Relaxed point defects in BaV4O9 (P2/c)

Each is one defect in a periodic cell, named by the atoms that it adds and removes. Nearby atoms may have rearranged, and its site needn't be the most stable one. Unless it was free, the lattice is the bulk crystal's, which may come from another functional.

One V vacancy (Ba8O72V31, net moment 1 μB), relaxed in r2SCAN+U:
111
Lattice="-4.3318 0 -8.7214 -8.6636 -9.9507 -17.4427 -6.876 0 17.377" pbc="T T T"
O -10.469 -9.525 -20.394
V -12.626 -8.621 -20.365
V -10.314 -8.613 -18.659
O -12.495 -9.537 -18.608
O -11.165 -7.911 -17.037
V -13.053 -8.697 -16.921
O -14.589 -9.507 -16.843
O -13.201 -7.674 -15.169
Ba -9.417 -9.167 -15.093
O -10.476 -6.727 -14.368
O -11.803 -9.518 -13.503
V -13.313 -8.68 -13.451
O -7.458 -7.918 -13.256
O -12.866 -6.961 -12.733
V -6.973 -6.189 -12.549
O -8.525 -5.379 -12.482
O -13.852 -9.488 -11.734
O -9.836 -8.118 -11.68
O -6.141 -4.562 -11.663
V -16.036 -8.708 -11.63
V -8.308 -3.652 -11.636
O -7.146 -7.209 -10.776
Ba -10.981 -5.745 -10.836
O -15.872 -9.576 -10.076
O -12.162 -8.094 -10.126
V -13.661 -8.67 -10.008
O -8.153 -4.566 -9.883
V -6.016 -3.65 -9.918
O -5.78 -5.383 -9.065
V -7.314 -6.197 -9.047
O -9.217 -6.99 -8.919
O -14.31 -7.715 -8.527
O -6.864 -2.929 -8.314
O -10.268 -4.534 -8.151
V -8.728 -3.712 -8.191
O -18.164 -9.468 -8.121
O -7.917 -5.362 -7.358
O -11.577 -6.771 -7.268
V -10.038 -6.252 -7.296
O -3.785 -1.799 -7.213
O -16.625 -7.774 -6.456
Ba -4.609 -4.362 -6.491
Ba -12.835 -9.048 -6.408
O -8.899 -2.715 -6.441
O -14.089 -6.741 -5.684
V -7.694 -6.244 -5.628
O -6.181 -1.839 -5.593
O -9.89 -5.336 -5.539
O -15.228 -9.547 -4.757
V -16.759 -8.714 -4.7
O -7.512 -4.535 -4.745
V -9.034 -3.735 -4.709
O -10.929 -7.921 -4.515
O -3.147 -2.921 -4.518
O -16.318 -6.991 -4.006
O -8.557 -1.994 -3.975
V -10.442 -6.183 -3.834
O -11.97 -5.376 -3.785
V -2.637 -1.232 -3.803
O -4.17 -0.398 -3.763
O -13.212 -8.136 -2.955
O -9.628 -4.509 -2.995
V -11.728 -3.627 -2.92
O -5.526 -3.167 -2.893
Ba -14.504 -5.734 -2.16
O -10.581 -7.237 -2.149
O -2.831 -2.228 -2.056
Ba -6.624 -0.837 -2.088
O -15.643 -8.113 -1.299
O -7.946 -3.089 -1.343
O -11.54 -4.577 -1.194
V -9.439 -3.697 -1.165
O -9.133 -5.254 -0.469
O -12.662 -6.97 -0.408
O -1.448 -0.397 -0.372
V -10.849 -6.272 -0.316
V -2.98 -1.216 -0.319
O -4.897 -1.998 -0.18
O -10.155 -2.854 0.265
O -13.759 -4.392 0.39
V -12.255 -3.787 0.496
V -13.423 -7.809 0.898
O -14.813 -7.054 1.316
O -11.224 -5.298 1.257
O -7.27 -1.78 1.448
V -5.731 -1.28 1.447
O -3.537 -0.387 1.374
Ba -8.481 -4.169 2.29
O -12.314 -2.74 2.25
V -11.315 -6.227 3.005
V -3.375 -1.319 3.1
O -13.266 -5.302 3.226
O -9.603 -1.86 3.192
O -5.524 -0.369 3.189
O -10.898 -4.513 3.933
V -12.445 -3.754 4.013
O -6.604 -2.895 4.159
O -11.98 -1.996 4.762
V -6.03 -1.253 4.884
O -7.585 -0.329 4.874
O -8.948 -3.153 5.82
O -6.267 -2.181 6.612
Ba -10.17 -0.841 6.664
O -11.355 -3.135 7.461
O -4.775 -0.23 8.237
V -6.57 -1.092 8.446
O -8.308 -1.952 8.506
V -9.138 -1.262 10.137
O -6.787 -0.542 10.065
V -6.806 -1.347 11.865
O -8.911 -0.39 11.874
